Relaxed crystal structures

ErPdGa2 (Cmcm), relaxed in r2SCAN:
{"group": "Cmcm", "cell": {"a": 4.374, "b": 10.015, "c": 6.542}, "sites": [["Er", "4c", 0, 0.088, 0.25], ["Pd", "4c", 0, 0.7989, 0.25], ["Ga", "8f", 0, 0.3727, 0.0538]]}

YPdIn2 (Cmcm), relaxed in r2SCAN:
{"group": "Cmcm", "cell": {"a": 4.49, "b": 10.603, "c": 7.396}, "sites": [["Y", "4c", 0, 0.0739, 0.25], ["Pd", "4c", 0, 0.7919, 0.25], ["In", "8f", 0, 0.3621, 0.0488]]}

CeNiIn2 (Cmcm), relaxed in r2SCAN:
{"group": "Cmcm", "cell": {"a": 4.406, "b": 10.718, "c": 7.448}, "sites": [["Ce", "4c", 0, 0.0639, 0.25], ["Ni", "4c", 0, 0.7856, 0.25], ["In", "8f", 0, 0.3506, 0.0511]]}

PrNiIn2 (Cmcm), relaxed in r2SCAN:
{"group": "Cmcm", "cell": {"a": 4.404, "b": 18.339, "c": 21.882}, "sites": [["Pr", "4c", 0, 0.0272, 0.25], ["Pr", "8f", 0, 0.0613, 0.0795], ["Pr", "8f", 0, 0.2686, 0.1289], ["Ni", "4c", 0, 0.1797, 0.25], ["Ni", "8f", 0, 0.1561, 0.5322], ["Ni", "8f", 0, 0.4814, 0.1573], ["In", "4c", 0, 0.389, 0.25], ["In", "4c", 0, 0.7715, 0.25], ["In", "8f", 0, 0.1007, 0.6427], ["In", "8f", 0, 0.2996, 0.532], ["In", "8f", 0, 0.3677, 0.6761], ["In", "8f", 0, 0.4313, 0.0435]]}

LuNiIn2 (Cmcm), relaxed in r2SCAN:
{"group": "Cmcm", "cell": {"a": 4.255, "b": 10.231, "c": 7.29}, "sites": [["Lu", "4c", 0, 0.0678, 0.25], ["Ni", "4c", 0, 0.7875, 0.25], ["In", "8f", 0, 0.357, 0.0489]]}

YNiIn2 (Cmcm), relaxed in r2SCAN:
{"group": "Cmcm", "cell": {"a": 4.303, "b": 18.081, "c": 21.239}, "sites": [["Y", "4c", 0, 0.0334, 0.25], ["Y", "8f", 0, 0.0628, 0.0802], ["Y", "8f", 0, 0.272, 0.1268], ["Ni", "4c", 0, 0.1855, 0.25], ["Ni", "8f", 0, 0.1556, 0.5316], ["Ni", "8f", 0, 0.4893, 0.1578], ["In", "4c", 0, 0.3936, 0.25], ["In", "4c", 0, 0.7756, 0.25], ["In", "8f", 0, 0.0972, 0.6436], ["In", "8f", 0, 0.3006, 0.5349], ["In", "8f", 0, 0.3635, 0.6744], ["In", "8f", 0, 0.4337, 0.0424]]}

YbNiIn2 (Cmcm), relaxed in PBEsol:
{"group": "Cmcm", "cell": {"a": 4.176, "b": 18.264, "c": 21.234}, "sites": [["Yb", "4c", 0, 0.0385, 0.25], ["Yb", "8f", 0, 0.0675, 0.0796], ["Yb", "8f", 0, 0.2759, 0.1268], ["Ni", "4c", 0, 0.1917, 0.25], ["Ni", "8f", 0, 0.1559, 0.5345], ["Ni", "8f", 0, 0.4957, 0.1579], ["In", "4c", 0, 0.4008, 0.25], ["In", "4c", 0, 0.7816, 0.25], ["In", "8f", 0, 0.0915, 0.6439], ["In", "8f", 0, 0.2996, 0.5341], ["In", "8f", 0, 0.359, 0.6748], ["In", "8f", 0, 0.4355, 0.0429]]}

YNiIn2 (I4mm), relaxed in PBEsol:
{"group": "I4mm", "cell": {"a": 13.347, "c": 8.904}, "sites": [["Y", "2a", 0, 0, 0], ["Y", "2a", 0, 0, 0.4764], ["Y", "8c", 0.2022, 0.2022, 0.5858], ["Y", "8d", 0.277, 0, 0.0722], ["Ni", "4b", 0, 0.5, 0.3415], ["Ni", "8c", 0.161, 0.161, 0.9298], ["Ni", "8d", 0.2158, 0, 0.4372], ["In", "8c", 0.1299, 0.1299, 0.2455], ["In", "8d", 0.1657, 0, 0.7475], ["In", "8d", 0.3844, 0, 0.5946], ["In", "16e", 0.1404, 0.3511, 0.3385]]}

LaNiIn2 (Cmcm), relaxed in r2SCAN:
{"group": "Cmcm", "cell": {"a": 4.445, "b": 18.468, "c": 22.065}, "sites": [["La", "4c", 0, 0.0285, 0.25], ["La", "8f", 0, 0.0633, 0.0794], ["La", "8f", 0, 0.2704, 0.1291], ["Ni", "4c", 0, 0.1784, 0.25], ["Ni", "8f", 0, 0.155, 0.532], ["Ni", "8f", 0, 0.4824, 0.1569], ["In", "4c", 0, 0.3908, 0.25], ["In", "4c", 0, 0.7737, 0.25], ["In", "8f", 0, 0.0991, 0.6421], ["In", "8f", 0, 0.2984, 0.5306], ["In", "8f", 0, 0.3653, 0.6769], ["In", "8f", 0, 0.4315, 0.0439]]}
